Relaxed structures: Fm-3m SrO(100) on P41212 MgAs4(100)

6 cells of SrO(100) on 1 of MgAs4(100), with [001] along [010]; the film is strained by +4.9% and +2.6% in the plane and −1.7% along its normal. The learned potential PET-MAD placed the film on the substrate, for up to three pairs of terminations. DFT then relaxed up to 6 Å on each side of the interface, with the rest of the substrate held and the rest of the film rigid, and the same atoms of each slab alone.

The interface (72 As, 18 Mg, 42 O and 42 Sr atoms), relaxed in r2SCAN+rVV10:
174
Lattice="5.4005 0 0 0 15.8457 0 0 0 56" pbc="T T F"
As 3.163 13.802 7.137
Mg 1.707 11.593 7.341
As 2.862 9.39 7.857
As 4.816 12.487 8.341
As 0.354 0.22 8.38
As 2.418 14.98 9.143
Mg 1.173 8.073 9.401
As 5.264 2.165 9.508
As 3.48 10.894 9.682
As 4.889 5.956 9.822
As 0.485 13.808 10.122
As 1.848 3.292 10.364
As 0.074 10.016 10.759
As 3.167 7.163 11.031
Mg 4.325 0.043 11.113
As 0.377 4.742 11.725
Mg 1.678 11.896 11.749
As 2.805 1.98 12.166
As 4.465 8.673 12.475
As 3.265 13.885 12.62
As 2.162 5.942 12.863
As 0.946 0.746 13.1
As 2.577 9.904 13.277
As 5.04 12.63 13.685
Mg 3.766 3.961 13.805
Mg 1.066 7.923 14.373
As 2.34 15.1 14.493
As 5.277 1.98 14.901
As 3.646 11.138 15.079
As 4.862 5.942 15.316
As 0.538 13.865 15.563
As 1.754 3.215 15.8
As 0.124 9.903 15.977
As 3.061 7.177 16.385
Mg 4.334 0 16.505
Mg 1.634 11.884 17.073
As 0.361 4.708 17.194
As 2.824 1.981 17.601
As 4.455 8.669 17.779
As 3.238 13.865 18.016
As 2.162 5.942 18.263
As 0.946 0.746 18.5
As 2.577 9.904 18.678
As 5.04 12.63 19.085
Mg 3.766 3.961 19.206
Mg 1.066 7.923 19.774
As 2.34 15.1 19.894
As 5.277 1.98 20.302
As 3.646 11.138 20.479
As 4.862 5.942 20.716
As 0.538 13.865 20.963
As 1.754 3.215 21.2
As 0.124 9.903 21.378
As 3.061 7.177 21.786
Mg 4.334 0 21.906
Mg 1.634 11.884 22.474
As 0.361 4.708 22.594
As 2.824 1.981 23.002
As 4.455 8.669 23.179
As 3.238 13.865 23.416
As 2.162 5.942 23.664
As 0.946 0.746 23.901
As 2.577 9.904 24.078
As 5.04 12.63 24.486
Mg 3.766 3.961 24.606
Mg 1.066 7.923 25.174
As 2.34 15.1 25.294
As 5.277 1.98 25.702
As 3.646 11.138 25.88
As 4.838 5.999 26.167
As 0.568 13.824 26.362
As 1.76 3.254 26.477
As 0.08 9.862 26.833
Mg 4.343 15.782 27.214
As 3.022 7.15 27.343
Mg 1.599 11.808 27.908
As 0.473 4.746 27.955
As 2.818 1.894 28.143
As 4.47 8.627 28.702
As 3.101 13.917 28.729
As 0.857 1.016 29.249
As 2.186 5.9 29.252
Mg 3.911 3.815 29.542
As 2.688 10.021 29.69
As 5.044 13.063 29.829
As 2.324 15.346 30.549
As 4.563 10.987 30.758
As 0.467 2.655 31.017
Mg 4.301 0.758 31.85
As 0.792 14.186 32.058
Sr 1.237 11.299 33.637
O 3.899 0.991 33.727
Sr 3.943 3.833 33.741
Sr 1.249 6.314 33.699
Sr 3.932 8.858 33.656
Sr 1.353 1.244 33.833
O 3.968 6.316 33.842
O 1.238 8.888 33.86
O 3.853 11.521 33.86
Sr 3.785 14.022 33.855
O 1.381 14.502 33.904
O 1.35 3.779 33.956
O 3.937 8.926 36.25
O 1.214 11.594 36.212
O 1.232 1.036 36.289
Sr 3.969 1.042 36.27
O 3.969 3.644 36.25
Sr 1.244 3.732 36.323
O 1.244 6.326 36.273
Sr 3.943 6.333 36.278
Sr 1.236 8.903 36.278
Sr 3.934 11.494 36.279
Sr 1.202 14.209 36.319
O 3.948 14.215 36.268
Sr 1.24 1.019 38.81
O 3.94 1.019 38.81
O 1.24 3.66 38.81
Sr 3.94 3.66 38.81
Sr 1.24 6.301 38.81
O 3.94 6.301 38.81
O 1.24 8.942 38.81
Sr 3.94 8.942 38.81
Sr 1.24 11.583 38.81
O 3.94 11.583 38.81
O 1.24 14.224 38.81
Sr 3.94 14.224 38.81
O 1.24 1.019 41.342
Sr 3.94 1.019 41.342
Sr 1.24 3.66 41.342
O 3.94 3.66 41.342
O 1.24 6.301 41.342
Sr 3.94 6.301 41.342
Sr 1.24 8.942 41.342
O 3.94 8.942 41.342
O 1.24 11.583 41.342
Sr 3.94 11.583 41.342
Sr 1.24 14.224 41.342
O 3.94 14.224 41.342
Sr 1.24 1.019 43.874
O 3.94 1.019 43.874
O 1.24 3.66 43.874
Sr 3.94 3.66 43.874
Sr 1.24 6.301 43.874
O 3.94 6.301 43.874
O 1.24 8.942 43.874
Sr 3.94 8.942 43.874
Sr 1.24 11.583 43.874
O 3.94 11.583 43.874
O 1.24 14.224 43.874
Sr 3.94 14.224 43.874
O 1.232 1.016 46.416
Sr 3.944 1.021 46.41
Sr 1.243 3.662 46.41
O 3.932 3.657 46.416
O 1.232 6.298 46.416
Sr 3.944 6.303 46.41
Sr 1.243 8.944 46.41
O 3.932 8.938 46.416
O 1.232 11.579 46.416
Sr 3.944 11.585 46.41
Sr 1.243 14.226 46.41
O 3.932 14.22 46.416
Sr 1.237 1.018 48.902
O 3.938 1.009 48.851
O 1.238 3.65 48.851
Sr 3.937 3.658 48.902
Sr 1.237 6.299 48.902
O 3.938 6.29 48.851
O 1.238 8.931 48.851
Sr 3.937 8.94 48.902
Sr 1.237 11.581 48.902
O 3.938 11.572 48.851
O 1.238 14.213 48.851
Sr 3.937 14.222 48.902

The strained slab of Fm-3m SrO(100) alone (42 O and 42 Sr atoms), relaxed in r2SCAN+rVV10:
84
Lattice="5.4005 0 0 0 15.8457 0 0 0 28.8" pbc="T T F"
Sr 1.216 1.022 6.852
O 3.915 1.014 6.901
O 1.222 3.654 6.901
Sr 3.911 3.663 6.851
Sr 1.211 6.305 6.851
O 3.922 6.296 6.9
O 1.22 8.935 6.9
Sr 3.913 8.945 6.851
Sr 1.215 11.588 6.851
O 3.917 11.578 6.9
O 1.222 14.218 6.901
Sr 3.911 14.228 6.852
O 1.215 1.02 9.318
Sr 3.915 1.022 9.343
Sr 1.214 3.663 9.342
O 3.916 3.661 9.318
O 1.216 6.302 9.318
Sr 3.914 6.304 9.342
Sr 1.215 8.945 9.342
O 3.915 8.943 9.318
O 1.215 11.583 9.318
Sr 3.916 11.585 9.342
Sr 1.214 14.227 9.343
O 3.916 14.225 9.318
Sr 1.216 1.022 11.87
O 3.916 1.022 11.87
O 1.216 3.663 11.87
Sr 3.916 3.663 11.87
Sr 1.216 6.304 11.87
O 3.916 6.304 11.87
O 1.216 8.945 11.87
Sr 3.916 8.945 11.87
Sr 1.216 11.585 11.87
O 3.916 11.585 11.87
O 1.216 14.226 11.87
Sr 3.916 14.226 11.87
O 1.216 1.022 14.402
Sr 3.916 1.022 14.402
Sr 1.216 3.663 14.402
O 3.916 3.663 14.402
O 1.216 6.304 14.402
Sr 3.916 6.304 14.402
Sr 1.216 8.945 14.402
O 3.916 8.945 14.402
O 1.216 11.585 14.402
Sr 3.916 11.585 14.402
Sr 1.216 14.226 14.402
O 3.916 14.226 14.402
Sr 1.216 1.022 16.933
O 3.916 1.022 16.933
O 1.216 3.663 16.933
Sr 3.916 3.663 16.933
Sr 1.216 6.304 16.933
O 3.916 6.304 16.933
O 1.216 8.945 16.933
Sr 3.916 8.945 16.933
Sr 1.216 11.585 16.933
O 3.916 11.585 16.933
O 1.216 14.226 16.933
Sr 3.916 14.226 16.933
O 1.208 1.018 19.476
Sr 3.92 1.024 19.469
Sr 1.22 3.665 19.469
O 3.909 3.659 19.476
O 1.208 6.3 19.476
Sr 3.92 6.305 19.469
Sr 1.22 8.946 19.469
O 3.909 8.941 19.476
O 1.208 11.582 19.476
Sr 3.92 11.587 19.469
Sr 1.22 14.228 19.469
O 3.909 14.223 19.476
O 3.914 1.011 21.91
O 1.214 3.652 21.91
O 3.914 6.293 21.91
O 1.214 8.934 21.91
O 3.914 11.575 21.91
O 1.214 14.216 21.91
Sr 1.214 1.02 21.962
Sr 3.914 3.661 21.962
Sr 1.214 6.302 21.962
Sr 3.914 8.943 21.962
Sr 1.214 11.584 21.962
Sr 3.914 14.225 21.962

The interface (72 As, 18 Mg, 42 O and 42 Sr atoms), relaxed in r2SCAN+rVV10:
174
Lattice="5.4005 0 0 0 15.8457 0 0 0 57.6" pbc="T T F"
As 2.732 2.511 7.23
Mg 4.222 0.405 7.308
As 3.221 13.855 7.718
As 1.204 1.001 8.268
As 4.999 12.583 8.798
Mg 3.665 3.809 9.333
As 2.402 15.122 9.622
As 5.34 1.953 10.108
As 3.64 11.221 10.283
As 4.871 5.984 10.399
As 0.599 13.863 10.621
As 1.708 3.222 11.068
As 0.035 9.971 11.065
As 3.026 7.196 11.445
Mg 4.367 15.784 11.596
Mg 1.687 11.908 12.145
As 0.295 4.761 12.325
As 2.847 1.95 12.765
As 4.453 8.678 12.852
As 3.256 13.863 13.127
As 2.162 5.942 13.358
As 0.946 0.746 13.595
As 2.577 9.904 13.773
As 5.04 12.63 14.181
Mg 3.766 3.961 14.301
Mg 1.066 7.923 14.869
As 2.34 15.1 14.989
As 5.277 1.98 15.397
As 3.646 11.138 15.575
As 4.862 5.942 15.811
As 0.538 13.865 16.059
As 1.754 3.215 16.296
As 0.124 9.903 16.473
As 3.061 7.177 16.881
Mg 4.334 0 17.001
Mg 1.634 11.884 17.569
As 0.361 4.708 17.689
As 2.824 1.981 18.097
As 4.455 8.669 18.275
As 3.238 13.865 18.512
As 2.162 5.942 18.759
As 0.946 0.746 18.996
As 2.577 9.904 19.174
As 5.04 12.63 19.581
Mg 3.766 3.961 19.701
Mg 1.066 7.923 20.269
As 2.34 15.1 20.39
As 5.277 1.98 20.797
As 3.646 11.138 20.975
As 4.862 5.942 21.212
As 0.538 13.865 21.459
As 1.754 3.215 21.696
As 0.124 9.903 21.874
As 3.061 7.177 22.281
Mg 4.334 0 22.402
Mg 1.634 11.884 22.97
As 0.361 4.708 23.09
As 2.824 1.981 23.498
As 4.455 8.669 23.675
As 3.238 13.865 23.912
As 2.162 5.942 24.16
As 0.946 0.746 24.396
As 2.577 9.904 24.574
As 5.04 12.63 24.982
Mg 3.766 3.961 25.102
Mg 1.066 7.923 25.67
As 2.34 15.1 25.79
As 5.277 1.98 26.198
As 3.646 11.138 26.375
As 4.887 5.892 26.661
As 0.549 13.861 26.855
As 1.742 3.196 27.153
As 0.133 9.917 27.214
As 2.993 7.055 27.665
Mg 4.367 15.813 27.785
Mg 1.659 11.935 28.352
As 0.341 4.644 28.585
As 4.376 8.649 28.898
As 2.745 1.914 28.994
As 3.294 13.885 29.377
As 2.237 5.813 29.623
As 0.986 0.646 29.78
As 2.577 9.916 29.837
As 5.062 12.555 30.382
Mg 0.962 7.963 30.538
As 2.34 15.095 31.276
As 3.79 10.855 31.71
As 0.489 13.803 32.256
As 5.375 9.309 32.554
Mg 1.493 11.394 33.177
O 1.605 11.337 35.107
Sr 4.209 0.674 35.202
Sr 1.496 3.288 35.239
O 4.166 3.291 35.327
O 1.447 5.92 35.344
Sr 4.192 5.909 35.253
Sr 1.528 8.422 35.269
Sr 4.19 11.235 35.285
Sr 1.55 14.033 35.298
O 1.475 0.702 35.357
O 4.013 8.511 35.441
O 4.111 13.854 35.395
O 4.191 0.663 37.74
O 1.485 3.301 37.748
O 1.451 8.617 37.747
Sr 1.499 11.231 37.75
O 4.212 11.218 37.732
Sr 1.494 0.695 37.78
Sr 4.19 3.287 37.756
Sr 1.487 5.904 37.778
O 4.184 5.916 37.755
Sr 4.197 8.559 37.793
O 1.477 13.844 37.767
Sr 4.207 13.892 37.781
O 1.488 0.658 40.297
Sr 4.188 0.658 40.297
Sr 1.488 3.299 40.297
O 4.188 3.299 40.297
O 1.488 5.94 40.297
Sr 4.188 5.94 40.297
Sr 1.488 8.581 40.297
O 4.188 8.581 40.297
O 1.488 11.222 40.297
Sr 4.188 11.222 40.297
Sr 1.488 13.863 40.297
O 4.188 13.863 40.297
Sr 1.488 0.658 42.829
O 4.188 0.658 42.829
O 1.488 3.299 42.829
Sr 4.188 3.299 42.829
Sr 1.488 5.94 42.829
O 4.188 5.94 42.829
O 1.488 8.581 42.829
Sr 4.188 8.581 42.829
Sr 1.488 11.222 42.829
O 4.188 11.222 42.829
O 1.488 13.863 42.829
Sr 4.188 13.863 42.829
O 1.488 0.658 45.361
Sr 4.188 0.658 45.361
Sr 1.488 3.299 45.361
O 4.188 3.299 45.361
O 1.488 5.94 45.361
Sr 4.188 5.94 45.361
Sr 1.488 8.581 45.361
O 4.188 8.581 45.361
O 1.488 11.222 45.361
Sr 4.188 11.222 45.361
Sr 1.488 13.863 45.361
O 4.188 13.863 45.361
Sr 1.492 0.66 47.897
O 4.181 0.655 47.903
O 1.48 3.295 47.903
Sr 4.192 3.301 47.897
Sr 1.492 5.942 47.897
O 4.181 5.936 47.903
O 1.48 8.577 47.903
Sr 4.192 8.583 47.897
Sr 1.492 11.224 47.897
O 4.181 11.218 47.903
O 1.48 13.859 47.903
Sr 4.192 13.865 47.897
O 1.486 0.647 50.338
O 4.186 3.288 50.338
O 1.486 5.929 50.338
O 4.186 8.57 50.338
O 1.486 11.211 50.338
O 4.186 13.852 50.338
Sr 4.186 0.656 50.389
Sr 1.486 3.297 50.389
Sr 4.186 5.938 50.389
Sr 1.486 8.579 50.389
Sr 4.186 11.22 50.389
Sr 1.486 13.861 50.389
